Relaxed point defects in GaGeSe (R-3m)

Each is one defect in a periodic cell, named by the atoms that it adds and removes. Nearby atoms may have rearranged, and its site needn't be the most stable one. Unless it was free, the lattice is the bulk crystal's, which may come from another functional.

Se in place of one Ge atom (Ga16Ge15Se17, charge -1, atomic moments summing to 0.6 μB), loosely relaxed in r2SCAN+rVV10:
48
Lattice="1.9326 -10.0422 0 -9.6631 -3.3474 0 0 -4.4632 -11.1631" pbc="T T T"
Ge 0.034 -6.68 -10.899
Ge -5.821 -16.683 -10.757
Ge -0.054 -13.451 -10.741
Ge -3.935 -13.323 -10.702
Ge -5.717 -10.094 -10.716
Ge -3.86 -6.78 -10.736
Ge -8.082 -13.366 -10.546
Ge -1.537 -10.005 -10.437
Ga -0.021 -7.013 -8.429
Ga -3.913 -13.455 -8.253
Ga -0.015 -13.467 -8.305
Ga -5.813 -10.163 -8.276
Ga -7.717 -6.786 -8.325
Ga -3.849 -6.768 -8.308
Ga -7.676 -13.561 -8.171
Ga -2.082 -10.237 -8.099
Se 0.012 -4.672 -7.371
Se -7.755 -11.255 -7.168
Se -5.78 -7.906 -7.226
Se -1.946 -7.892 -7.152
Se -3.876 -4.545 -7.206
Se -5.727 -14.677 -7.089
Se -0.001 -11.313 -7.083
Se -4.034 -11.331 -6.977
Se -7.509 -6.519 -4.217
Se -2.086 -3.19 -4.227
Se -0.003 -6.591 -4.039
Se -7.701 -13.286 -3.929
Se -3.767 -13.295 -3.882
Se -5.795 -9.97 -3.918
Se -1.93 -9.874 -3.931
Se -3.881 -6.641 -3.893
Ga 0.045 -4.16 -3.524
Ga -0.004 -11.092 -2.937
Ga -7.659 -4.392 -2.897
Ga -3.825 -11.053 -2.819
Ga -7.746 -11.022 -2.811
Ga -5.843 -7.749 -2.773
Ga -1.914 -7.648 -2.769
Ga -3.751 -4.423 -2.752
Se -0.029 -4.206 -1.163
Ge -7.63 -4.442 -0.457
Ge -1.973 -1.151 -0.505
Ge -7.821 -11.101 -0.377
Ge -3.834 -11.114 -0.394
Ge -6.018 -7.883 -0.335
Ge -1.942 -7.691 -0.323
Ge -3.63 -4.608 -0.289

Se in place of one Ge atom (Ga16Ge15Se17, charge -3, atomic moments summing to 0.6 μB), loosely relaxed in r2SCAN+rVV10:
48
Lattice="1.9326 -10.0422 0 -9.6631 -3.3474 0 0 -4.4632 -11.1631" pbc="T T T"
Ge -5.896 -16.753 -10.701
Ge 0.042 -13.457 -10.705
Ge -3.915 -13.335 -10.734
Ge -8.209 -13.102 -10.697
Ge -5.738 -10.05 -10.717
Ge 0.024 -7.14 -10.684
Ge -3.82 -6.724 -10.722
Ge -1.583 -9.893 -10.641
Ga -7.581 -13.446 -8.344
Ga -3.873 -13.412 -8.282
Ga 0.02 -13.379 -8.251
Ga -5.784 -10.131 -8.278
Ga -3.804 -6.762 -8.297
Ga -1.941 -10.086 -8.226
Ga -7.722 -6.722 -8.24
Ga 0.022 -6.746 -8.234
Se -5.757 -7.868 -7.213
Se -3.855 -4.513 -7.217
Se -5.686 -14.586 -7.078
Se -7.661 -11.2 -7.094
Se -3.891 -11.239 -7.087
Se 0.042 -11.184 -7.141
Se -1.952 -7.848 -7.074
Se 0.017 -4.453 -7.037
Se -2.276 -3.11 -4.333
Se 0.014 -6.938 -4.212
Se -7.451 -6.523 -4.204
Ga -0.029 -4.375 -3.951
Se -7.714 -13.384 -3.877
Se -5.79 -10.005 -3.878
Se -3.821 -6.656 -3.874
Se -3.9 -13.359 -3.812
Se -1.963 -9.975 -3.817
Ga 0.009 -11.209 -2.823
Ga -7.757 -11.103 -2.789
Ga -3.866 -11.133 -2.753
Ga -5.807 -7.75 -2.78
Ga -1.86 -7.708 -2.769
Ga -7.751 -4.513 -2.768
Ga -3.751 -4.395 -2.8
Se -0.361 -4.299 -1.64
Ge -3.707 -4.529 -0.352
Ge -1.799 -1.228 -0.371
Ge -3.877 -11.176 -0.329
Ge -7.791 -10.971 -0.329
Ge -5.981 -7.853 -0.343
Ge -1.875 -7.719 -0.313
Ge -7.805 -4.58 -0.319

Se in place of one Ge atom (Ga16Ge15Se17, charge -5, atomic moments summing to 0.6 μB), loosely relaxed in r2SCAN+rVV10:
48
Lattice="1.9326 -10.0422 0 -9.6631 -3.3474 0 0 -4.4632 -11.1631" pbc="T T T"
Ge 0.03 -13.476 -10.753
Ge -8.287 -13.079 -10.774
Ge 0.056 -7.258 -10.769
Ge -5.88 -16.716 -10.717
Ge -3.92 -13.336 -10.704
Ge -5.736 -10.05 -10.707
Ge -3.799 -6.74 -10.716
Ge -1.5 -9.896 -10.597
Ga -7.624 -13.41 -8.4
Ga -0.002 -6.692 -8.352
Ga -3.907 -13.385 -8.251
Ga 0.018 -13.349 -8.309
Ga -5.79 -10.135 -8.27
Ga -7.729 -6.668 -8.275
Ga -3.809 -6.741 -8.296
Ga -2.034 -10.092 -8.22
Se 0.019 -11.168 -7.171
Se -5.779 -7.845 -7.226
Se -3.86 -4.481 -7.224
Se -5.724 -14.558 -7.067
Se -7.694 -11.17 -7.126
Se -1.965 -7.819 -7.085
Se 0.012 -4.391 -7.114
Se -3.959 -11.25 -6.99
Se 0.061 -7.198 -4.263
Se -2.37 -3.018 -4.3
Se -7.355 -6.472 -4.085
Ga -0.006 -4.463 -4.146
Se -7.668 -13.458 -3.841
Se -5.784 -9.993 -3.834
Se -3.748 -6.62 -3.848
Se -3.891 -13.337 -3.748
Se -1.987 -9.904 -3.743
Ga -7.761 -11.169 -2.793
Ga -0.037 -11.176 -2.816
Ga -3.842 -11.112 -2.733
Ga -5.731 -7.716 -2.746
Ga -1.765 -7.567 -2.694
Ga -7.695 -4.5 -2.689
Ga -3.686 -4.368 -2.748
Se -0.471 -4.67 -1.801
Ge -1.765 -1.262 -0.376
Ge -3.858 -11.164 -0.312
Ge -7.802 -10.968 -0.35
Ge -5.991 -7.863 -0.324
Ge -1.904 -7.709 -0.268
Ge -3.674 -4.566 -0.301
Ge -7.819 -4.549 -0.259

Se in place of one Ge atom (Ga32Ge31Se33, charge +2), relaxed in r2SCAN+rVV10:
96
Lattice="7.7305 -4.4632 -11.1631 0 8.9264 -11.1631 7.7305 4.4632 11.1631" pbc="T T T"
Ga 7.735 2.219 -19.478
Ga 5.806 5.56 -19.479
Ga 9.665 5.559 -19.477
Se 7.735 4.449 -18.375
Se 7.726 2.229 -15.107
Se 5.78 5.595 -15.102
Se 9.668 5.594 -15.106
Ga 7.726 4.472 -14.209
Ge 7.725 -2.236 -11.621
Ge 5.811 1.088 -11.632
Ge 9.655 1.07 -11.641
Se 7.747 4.449 -11.631
Ge 3.834 4.506 -11.643
Ge 11.627 4.489 -11.638
Ge 1.912 7.822 -11.625
Ge 5.746 7.814 -11.643
Ge 9.695 7.81 -11.632
Ge 13.528 7.815 -11.623
Ge 7.73 -0.015 -10.722
Ge 5.686 3.3 -10.708
Ge 9.779 3.275 -10.709
Ge 3.834 6.711 -10.72
Ge 11.608 6.698 -10.721
Ge 7.714 6.806 -10.714
Ga 3.875 -0.034 -8.313
Ga 7.737 -0.036 -8.301
Ga 11.604 -0.034 -8.308
Ga 1.929 3.337 -8.308
Ga 5.82 3.347 -8.263
Ga 9.653 3.341 -8.266
Ga 13.551 3.339 -8.308
Ga 3.847 6.689 -8.297
Ga 7.73 6.653 -8.27
Ga 11.621 6.686 -8.299
Ga 5.791 10.026 -8.309
Ga 9.687 10.026 -8.314
Se 5.806 -1.135 -7.204
Se 9.669 -1.135 -7.204
Se 3.88 2.218 -7.234
Se 7.735 2.214 -7.205
Se 11.597 2.219 -7.236
Se 1.93 5.564 -7.203
Se 5.793 5.571 -7.197
Se 9.669 5.566 -7.206
Se 13.538 5.565 -7.203
Se 3.865 8.914 -7.202
Se 7.738 8.898 -7.238
Se 11.606 8.91 -7.203
Se 3.849 0.01 -3.997
Se 7.721 0.02 -3.996
Se 11.585 0.011 -3.992
Se 1.923 3.355 -3.994
Se 5.791 3.355 -3.986
Se 9.655 3.359 -3.985
Se 13.518 3.36 -3.991
Se 3.87 6.699 -3.997
Se 7.725 6.705 -3.991
Se 11.58 6.703 -3.996
Se 5.791 10.057 -3.994
Se 9.649 10.059 -3.997
Ga 5.786 -1.053 -2.896
Ga 9.652 -1.057 -2.886
Ga 3.859 2.243 -2.886
Ga 11.582 2.245 -2.881
Ga 7.723 2.256 -2.88
Ga 1.97 5.567 -2.893
Ga 5.806 5.582 -2.886
Ga 9.643 5.586 -2.883
Ga 13.478 5.57 -2.886
Ga 3.901 8.912 -2.892
Ga 7.72 8.933 -2.888
Ga 11.54 8.916 -2.896
Ge 3.859 2.224 -0.461
Ge 7.731 2.232 -0.457
Ge 11.601 2.229 -0.457
Ge 5.805 5.574 -0.461
Ge 9.661 5.578 -0.458
Ge 7.733 8.935 -0.463
Ge 1.927 1.119 0.426
Ge 5.805 1.12 0.433
Ge 9.659 1.119 0.429
Ge 13.527 1.114 0.426
Ge 3.884 4.457 0.434
Ge 7.734 4.459 0.43
Ge 11.587 4.464 0.43
Ge 5.812 7.796 0.433
Ge 9.661 7.801 0.433
Ge 7.723 11.158 0.426
Ga 7.741 4.442 2.852
Se 5.808 3.328 3.957
Se 9.671 3.327 3.956
Se 7.739 6.676 3.958
Se 7.716 4.478 7.169
Ga 5.79 3.365 8.28
Ga 9.642 3.366 8.278
Ga 7.718 6.704 8.281

One interstitial Ga atom (Ga33Ge32Se32, charge +1), relaxed in r2SCAN+rVV10:
97
Lattice="7.7305 -4.4632 -11.1631 0 8.9264 -11.1631 7.7305 4.4632 11.1631" pbc="T T T"
Ga 7.748 2.202 -19.456
Ga 9.623 5.535 -19.528
Ga 5.799 5.575 -19.452
Se 7.736 4.445 -18.364
Se 7.71 2.242 -15.137
Se 5.782 5.582 -15.142
Se 9.641 5.577 -15.031
Ga 7.648 4.431 -13.995
Ge 7.72 -2.227 -11.613
Ge 5.786 1.121 -11.612
Ge 9.654 1.126 -11.619
Ge 3.867 4.455 -11.615
Ge 7.724 4.459 -11.578
Ge 1.931 7.8 -11.616
Ge 5.802 7.803 -11.615
Ge 9.656 7.814 -11.561
Ge 13.538 7.816 -11.558
Ge 11.596 4.454 -11.547
Ge 7.722 0.007 -10.75
Ge 5.79 3.342 -10.712
Ge 9.654 3.339 -10.705
Ge 3.868 6.687 -10.748
Ge 7.721 6.691 -10.711
Ge 11.597 6.697 -10.713
Ga 11.603 0.042 -8.374
Ga 5.854 9.999 -8.363
Ga 3.873 0.001 -8.288
Ga 7.656 0.032 -8.334
Ga 1.954 3.323 -8.293
Ga 5.792 3.322 -8.29
Ga 9.655 3.336 -8.286
Ga 13.55 3.337 -8.287
Ga 3.872 6.602 -8.333
Ga 7.724 6.664 -8.291
Ga 11.607 6.679 -8.291
Ga 9.677 10.04 -8.291
Se 9.644 -1.113 -7.307
Se 3.871 8.896 -7.287
Se 5.794 -1.121 -7.183
Se 3.87 2.222 -7.167
Se 7.726 2.22 -7.182
Se 11.604 2.219 -7.203
Se 1.95 5.55 -7.193
Se 5.794 5.551 -7.186
Se 9.668 5.572 -7.197
Se 13.54 5.568 -7.194
Se 7.74 8.909 -7.202
Se 11.6 8.914 -7.197
Se 3.862 0.012 -3.964
Se 7.722 0.017 -3.96
Se 1.921 3.357 -3.969
Se 5.793 3.354 -3.965
Se 9.668 3.375 -3.977
Se 13.512 3.375 -3.97
Se 3.858 6.707 -3.959
Se 7.736 6.706 -3.979
Se 11.592 6.704 -3.996
Se 9.667 10.047 -3.978
Se 11.59 0.03 -3.875
Se 5.817 10.04 -3.854
Ga 5.785 -1.115 -2.872
Ga 3.855 2.247 -2.871
Ga 7.737 2.263 -2.872
Ga 1.911 5.588 -2.875
Ga 5.806 5.59 -2.876
Ga 9.671 5.604 -2.873
Ga 13.508 5.603 -2.869
Ga 11.589 8.925 -2.874
Ga 9.607 -1.074 -2.8
Ga 11.59 2.324 -2.83
Ga 3.859 8.883 -2.787
Ga 7.805 8.894 -2.828
Ge 7.741 2.235 -0.452
Ge 5.808 5.588 -0.457
Ge 9.672 5.583 -0.45
Ge 3.866 2.231 -0.449
Ge 11.594 2.239 -0.415
Ge 7.74 8.919 -0.412
Ge 1.925 1.111 0.395
Ge 5.806 1.112 0.398
Ge 3.865 4.474 0.386
Ge 7.738 4.467 0.416
Ge 9.676 7.805 0.45
Ge 9.659 1.123 0.452
Ge 13.53 1.125 0.454
Ge 11.595 4.471 0.453
Ge 5.808 7.801 0.456
Ge 7.742 11.152 0.451
Ga 7.815 4.495 2.833
Se 5.822 3.348 3.868
Se 9.68 3.343 3.979
Se 7.751 6.684 3.976
Ga 3.867 2.231 5.581
Se 7.726 4.481 7.202
Ga 9.663 3.351 8.29
Ga 7.714 6.724 8.294
Ga 5.839 3.391 8.366

Ga in place of one Ge atom (Ga33Ge31Se32, charge -1), relaxed in r2SCAN+rVV10:
96
Lattice="7.7305 -4.4632 -11.1631 0 8.9264 -11.1631 7.7305 4.4632 11.1631" pbc="T T T"
Ga 7.737 2.203 -19.47
Ga 5.801 5.557 -19.471
Ga 9.674 5.559 -19.471
Se 7.737 4.442 -18.376
Se 7.725 2.223 -15.167
Se 5.77 5.603 -15.165
Se 9.677 5.604 -15.16
Ga 5.815 1.146 -14.017
Ga 9.634 1.148 -14.013
Ga 7.723 4.481 -13.999
Ga 11.571 4.483 -14.014
Ge 7.734 -2.228 -11.596
Ge 5.784 1.123 -11.594
Ge 9.67 1.134 -11.591
Ge 3.881 4.445 -11.591
Ga 7.727 4.466 -11.611
Ge 11.58 4.45 -11.591
Ge 1.945 7.801 -11.596
Ge 5.821 7.805 -11.591
Ge 9.65 7.815 -11.594
Ge 13.526 7.803 -11.596
Ge 7.73 0.008 -10.733
Ge 5.828 3.352 -10.73
Ge 9.63 3.364 -10.729
Ge 3.881 6.684 -10.729
Ge 7.739 6.665 -10.728
Ge 11.587 6.69 -10.73
Ga 3.872 -0.02 -8.302
Ga 7.738 -0.009 -8.314
Ga 11.6 -0.015 -8.305
Ga 1.942 3.329 -8.308
Ga 5.791 3.315 -8.323
Ga 9.682 3.319 -8.322
Ga 13.529 3.33 -8.307
Ga 3.882 6.668 -8.31
Ga 7.74 6.7 -8.322
Ga 11.592 6.667 -8.31
Ga 5.808 10.018 -8.305
Ga 9.669 10.019 -8.303
Se 5.81 -1.138 -7.208
Se 9.665 -1.136 -7.207
Se 3.853 2.202 -7.189
Se 7.736 2.211 -7.202
Se 11.617 2.206 -7.187
Se 1.94 5.564 -7.203
Se 5.808 5.559 -7.212
Se 9.668 5.56 -7.204
Se 13.533 5.565 -7.203
Se 3.87 8.906 -7.205
Se 7.739 8.933 -7.181
Se 11.605 8.904 -7.205
Se 7.724 0.014 -3.953
Se 3.854 6.707 -3.957
Se 11.594 6.705 -3.958
Se 3.862 0.021 -3.944
Se 11.59 0.018 -3.948
Se 1.928 3.365 -3.945
Se 5.789 3.364 -3.947
Se 9.659 3.363 -3.947
Se 13.521 3.362 -3.946
Se 7.725 6.714 -3.949
Se 5.792 10.059 -3.942
Se 9.657 10.055 -3.943
Ga 5.792 -1.123 -2.852
Ga 9.656 -1.119 -2.854
Ga 7.723 2.243 -2.853
Ga 5.784 5.604 -2.854
Ga 9.663 5.603 -2.853
Ga 11.609 8.945 -2.852
Ga 11.593 2.248 -2.849
Ga 3.855 2.251 -2.845
Ga 7.723 8.948 -2.846
Ge 3.873 2.234 -0.425
Ge 7.73 2.232 -0.433
Ge 11.592 2.232 -0.429
Ge 5.793 5.581 -0.434
Ge 9.661 5.577 -0.433
Ge 7.73 8.917 -0.427
Ge 1.936 1.11 0.435
Ge 5.797 1.108 0.436
Ge 9.665 1.113 0.439
Ge 13.53 1.112 0.434
Ge 3.857 4.463 0.437
Ge 7.726 4.463 0.44
Ge 11.596 4.458 0.44
Ge 5.789 7.816 0.435
Ge 9.667 7.813 0.434
Ge 7.735 11.154 0.436
Ga 7.737 4.44 2.861
Se 5.801 3.327 3.955
Se 9.67 3.326 3.961
Se 7.735 6.679 3.951
Se 7.728 4.48 7.21
Ga 5.793 3.369 8.311
Ga 9.66 3.366 8.311
Ga 7.725 6.715 8.311
